Relaxed structures: Fm-3m Al(110) on Cmc21 Ag2GeS3(100)

12 cells of Al(110) on 3 of Ag2GeS3(100), with [1-1-1] along [010]; the film is strained by +1.5% and −1.0% in the plane and +0.2% along its normal. The learned potential PET-MAD placed the film on the substrate, for up to three pairs of terminations. DFT then relaxed up to 6 Å on each side of the interface, with the rest of the substrate held and the rest of the film rigid, and the same atoms of each slab alone.

The interface (Ag48Al108Ge24S72), relaxed in r2SCAN+rVV10:
252
Lattice="0 6.995 0 -19.2909 0 0 0 0 48" pbc="T T F"
S -18.557 2.043 6.736
S -12.127 2.043 6.736
S -5.697 2.043 6.736
S -15.347 4.957 6.731
S -8.917 4.957 6.731
S -2.487 4.957 6.731
Ag -16.274 2.766 7.384
Ag -9.844 2.766 7.384
Ag -3.414 2.766 7.384
Ag -13.068 4.227 7.38
Ag -6.638 4.227 7.38
Ag -0.207 4.227 7.38
Ge -19.08 1.108 8.617
Ge -12.649 1.108 8.617
Ge -6.219 1.108 8.617
Ge -15.867 5.888 8.615
Ge -9.436 5.888 8.615
Ge -3.006 5.888 8.615
S -14.976 0.989 8.689
S -8.545 0.989 8.689
S -2.115 0.989 8.689
S -18.192 6.005 8.682
S -11.761 6.005 8.682
S -5.331 6.005 8.682
S -18.546 2.107 10.483
S -12.116 2.107 10.483
S -5.685 2.107 10.483
Ag -16.073 2.52 10.465
Ag -9.642 2.52 10.465
Ag -3.212 2.52 10.465
Ag -19.284 4.477 10.467
Ag -12.854 4.477 10.467
Ag -6.423 4.477 10.467
S -15.329 4.892 10.482
S -8.899 4.892 10.482
S -2.469 4.892 10.482
Ag -12.869 1.037 12.696
Ag -6.439 1.037 12.696
Ag -0.008 1.037 12.696
S -15.361 1.36 12.652
S -8.93 1.36 12.652
S -2.5 1.36 12.652
S -18.576 5.635 12.652
S -12.146 5.635 12.652
S -5.715 5.635 12.652
Ag -16.084 5.958 12.696
Ag -9.654 5.958 12.696
Ag -3.224 5.958 12.696
Ge -15.894 2.377 14.497
Ge -9.464 2.377 14.497
Ge -3.034 2.377 14.497
S -18.231 2.51 14.497
S -11.8 2.51 14.497
S -5.37 2.51 14.497
S -15.016 4.485 14.497
S -8.585 4.485 14.497
S -2.155 4.485 14.497
Ge -19.109 4.618 14.497
Ge -12.679 4.618 14.497
Ge -6.249 4.618 14.497
Ag -12.869 1.037 16.299
Ag -6.439 1.037 16.299
Ag -0.008 1.037 16.299
S -15.361 1.36 16.343
S -8.93 1.36 16.343
S -2.5 1.36 16.343
S -18.576 5.635 16.343
S -12.146 5.635 16.343
S -5.715 5.635 16.343
Ag -16.084 5.958 16.299
Ag -9.654 5.958 16.299
Ag -3.224 5.958 16.299
S -18.576 2.138 18.506
S -12.146 2.138 18.506
S -5.715 2.138 18.506
S -15.361 4.857 18.506
S -8.93 4.857 18.506
S -2.5 4.857 18.506
Ag -16.084 2.46 18.551
Ag -9.654 2.46 18.551
Ag -3.224 2.46 18.551
Ag -12.869 4.535 18.551
Ag -6.439 4.535 18.551
Ag -0.008 4.535 18.551
S -15.016 0.988 20.352
S -8.585 0.988 20.352
S -2.155 0.988 20.352
Ge -19.109 1.121 20.352
Ge -12.679 1.121 20.352
Ge -6.249 1.121 20.352
Ge -15.894 5.875 20.352
Ge -9.464 5.875 20.352
Ge -3.034 5.875 20.352
S -18.231 6.007 20.352
S -11.8 6.007 20.352
S -5.37 6.007 20.352
S -18.576 2.138 22.198
S -12.146 2.138 22.198
S -5.715 2.138 22.198
Ag -16.084 2.46 22.154
Ag -9.654 2.46 22.154
Ag -3.224 2.46 22.154
Ag -12.869 4.535 22.154
Ag -6.439 4.535 22.154
Ag -0.008 4.535 22.154
S -15.361 4.857 22.198
S -8.93 4.857 22.198
S -2.5 4.857 22.198
Ag -19.259 0.78 24.228
S -5.647 5.7 24.231
S -2.446 1.383 24.303
Ag -6.443 1.071 24.427
S -15.324 1.326 24.376
S -8.91 1.464 24.355
S -18.477 5.438 24.36
S -12.151 5.765 24.383
Ag -9.656 6.016 24.432
Ag -3.15 6.001 24.375
Ag -15.917 5.894 24.497
Ag -12.723 1.243 24.664
Ge -3.084 2.375 26.117
Ge -19.23 4.396 26.098
Ge -6.083 4.705 26.096
Ge -16.096 2.298 26.163
Ge -9.352 2.529 26.2
S -2.244 4.513 26.224
S -18.453 2.239 26.25
S -5.408 2.527 26.268
S -8.397 4.681 26.337
S -15.348 4.329 26.422
S -11.599 2.798 26.451
Ge -12.689 5.114 26.459
S -5.159 5.92 27.713
S -15.409 0.905 27.883
S -8.447 1.349 27.887
S -18.787 5.605 27.916
S -2.509 1.463 28.123
S -11.006 6.062 28.487
Ag -19.163 1.115 28.57
Ag -16.43 5.108 28.596
Ag -2.866 4.905 28.777
Ag -6.107 2.38 28.865
Ag -7.947 4.831 28.915
Ag -11.635 2.599 28.986
Al -14.105 1.928 29.562
Al -5.411 4.81 29.893
Al -16.663 0.424 29.952
Al -8.759 2.384 29.957
Al -3.701 2.413 30.008
Al -0.497 4.838 30.003
Al -12.004 0.214 30.144
Al -7.04 0.102 30.231
Al -14.702 4.461 30.23
Al -10.274 4.729 30.166
Al -2.169 0.082 30.25
Al -18.217 2.66 30.307
Al -17.301 4.956 31.343
Al -19.06 0.147 31.467
Al -14.312 0.065 31.548
Al -4.602 0.123 31.467
Al -11.05 2.436 31.54
Al -6.243 2.462 31.499
Al -1.378 2.482 31.528
Al -3.007 4.733 31.457
Al -7.818 4.768 31.526
Al -9.429 0.143 31.555
Al -15.865 2.446 31.6
Al -12.574 4.78 31.664
Al -8.638 2.493 32.844
Al -3.83 2.451 32.849
Al -5.416 4.759 32.813
Al -0.584 4.805 32.845
Al -16.687 0.127 32.892
Al -11.848 0.124 32.896
Al -7.016 0.128 32.909
Al -2.194 0.101 32.908
Al -13.44 2.422 32.86
Al -18.287 2.475 32.934
Al -15.064 4.763 32.909
Al -10.188 4.806 32.909
Al -17.489 4.793 34.245
Al -19.096 0.116 34.273
Al -14.261 0.115 34.303
Al -9.442 0.138 34.29
Al -4.615 0.116 34.272
Al -15.862 2.446 34.307
Al -11.039 2.465 34.31
Al -6.224 2.461 34.288
Al -1.418 2.457 34.284
Al -12.649 4.796 34.328
Al -7.82 4.786 34.305
Al -3.02 4.771 34.269
Al -16.68 0.126 35.669
Al -11.858 0.126 35.669
Al -7.035 0.126 35.669
Al -2.212 0.126 35.669
Al -18.288 2.458 35.669
Al -13.465 2.458 35.669
Al -8.643 2.458 35.669
Al -3.82 2.458 35.669
Al -15.073 4.789 35.669
Al -10.25 4.789 35.669
Al -5.427 4.789 35.669
Al -0.605 4.789 35.669
Al -19.092 0.123 37.104
Al -14.27 0.123 37.104
Al -9.447 0.123 37.104
Al -4.624 0.123 37.104
Al -15.877 2.454 37.104
Al -11.054 2.454 37.104
Al -6.232 2.454 37.104
Al -1.409 2.454 37.104
Al -17.485 4.786 37.104
Al -12.662 4.786 37.104
Al -7.839 4.786 37.104
Al -3.017 4.786 37.104
Al -16.68 0.121 38.477
Al -11.857 0.121 38.477
Al -7.034 0.121 38.477
Al -2.211 0.121 38.477
Al -18.287 2.452 38.477
Al -13.464 2.452 38.477
Al -8.642 2.452 38.477
Al -3.819 2.452 38.477
Al -15.072 4.784 38.477
Al -10.249 4.784 38.477
Al -5.426 4.784 38.477
Al -0.604 4.784 38.477
Al -19.091 0.117 39.942
Al -14.268 0.117 39.942
Al -9.445 0.117 39.942
Al -4.623 0.117 39.942
Al -15.876 2.449 39.942
Al -11.053 2.449 39.942
Al -6.23 2.449 39.942
Al -1.407 2.449 39.942
Al -17.483 4.781 39.942
Al -12.661 4.781 39.942
Al -7.838 4.781 39.942
Al -3.015 4.781 39.942
Al -16.678 0.115 41.256
Al -11.855 0.115 41.256
Al -7.032 0.115 41.256
Al -2.21 0.115 41.256
Al -18.285 2.447 41.256
Al -13.463 2.447 41.256
Al -8.64 2.447 41.256
Al -3.817 2.447 41.256
Al -15.07 4.779 41.256
Al -10.248 4.779 41.256
Al -5.425 4.779 41.256
Al -0.602 4.779 41.256

The strained slab of Fm-3m Al(110) alone (Al108), relaxed in r2SCAN+rVV10:
108
Lattice="0 6.995 0 -19.2909 0 0 0 0 25.6" pbc="T T F"
Al -16.662 0.131 7.286
Al -11.839 0.131 7.286
Al -7.016 0.131 7.286
Al -2.194 0.131 7.286
Al -18.27 2.463 7.286
Al -13.447 2.463 7.286
Al -8.624 2.463 7.286
Al -3.801 2.463 7.286
Al -15.055 4.795 7.286
Al -10.232 4.795 7.286
Al -5.409 4.795 7.286
Al -0.586 4.795 7.286
Al -19.073 0.131 8.634
Al -14.25 0.131 8.634
Al -9.428 0.131 8.634
Al -4.605 0.131 8.634
Al -15.858 2.463 8.634
Al -11.035 2.463 8.634
Al -6.212 2.463 8.634
Al -1.39 2.463 8.634
Al -17.465 4.794 8.634
Al -12.643 4.794 8.634
Al -7.82 4.794 8.634
Al -2.997 4.794 8.634
Al -16.661 0.131 10.022
Al -11.839 0.131 10.022
Al -7.016 0.131 10.021
Al -2.193 0.131 10.022
Al -18.269 2.463 10.022
Al -13.446 2.463 10.022
Al -8.623 2.463 10.022
Al -3.801 2.463 10.021
Al -15.054 4.794 10.022
Al -10.231 4.794 10.022
Al -5.408 4.794 10.022
Al -0.586 4.794 10.022
Al -19.072 0.131 11.406
Al -14.25 0.131 11.406
Al -9.427 0.131 11.406
Al -4.604 0.131 11.406
Al -15.857 2.463 11.406
Al -11.034 2.463 11.406
Al -6.212 2.463 11.406
Al -1.389 2.463 11.406
Al -17.465 4.794 11.406
Al -12.642 4.794 11.406
Al -7.819 4.794 11.406
Al -2.997 4.794 11.406
Al -16.661 0.131 12.795
Al -11.838 0.131 12.795
Al -7.016 0.131 12.795
Al -2.193 0.131 12.795
Al -18.269 2.463 12.795
Al -13.446 2.463 12.795
Al -8.623 2.463 12.795
Al -3.8 2.463 12.795
Al -15.053 4.794 12.795
Al -10.231 4.794 12.795
Al -5.408 4.794 12.795
Al -0.585 4.794 12.795
Al -19.073 0.128 14.231
Al -14.25 0.128 14.231
Al -9.428 0.128 14.231
Al -4.605 0.128 14.231
Al -15.858 2.46 14.231
Al -11.035 2.46 14.231
Al -6.212 2.46 14.231
Al -1.39 2.46 14.231
Al -17.465 4.791 14.231
Al -12.643 4.791 14.231
Al -7.82 4.791 14.231
Al -2.997 4.791 14.231
Al -16.66 0.126 15.603
Al -11.837 0.126 15.603
Al -7.015 0.126 15.603
Al -2.192 0.126 15.603
Al -18.268 2.457 15.603
Al -13.445 2.457 15.603
Al -8.622 2.457 15.603
Al -3.8 2.457 15.603
Al -15.053 4.789 15.603
Al -10.23 4.789 15.603
Al -5.407 4.789 15.603
Al -0.584 4.789 15.603
Al -19.072 0.123 17.069
Al -14.249 0.123 17.069
Al -9.426 0.123 17.069
Al -4.603 0.123 17.069
Al -15.856 2.454 17.069
Al -11.034 2.454 17.069
Al -6.211 2.454 17.069
Al -1.388 2.454 17.069
Al -17.464 4.786 17.069
Al -12.641 4.786 17.069
Al -7.818 4.786 17.069
Al -2.996 4.786 17.069
Al -16.658 0.12 18.383
Al -11.836 0.12 18.383
Al -7.013 0.12 18.383
Al -2.19 0.12 18.383
Al -18.266 2.452 18.383
Al -13.443 2.452 18.383
Al -8.62 2.452 18.383
Al -3.798 2.452 18.383
Al -15.051 4.784 18.383
Al -10.228 4.784 18.383
Al -5.405 4.784 18.383
Al -0.583 4.784 18.383
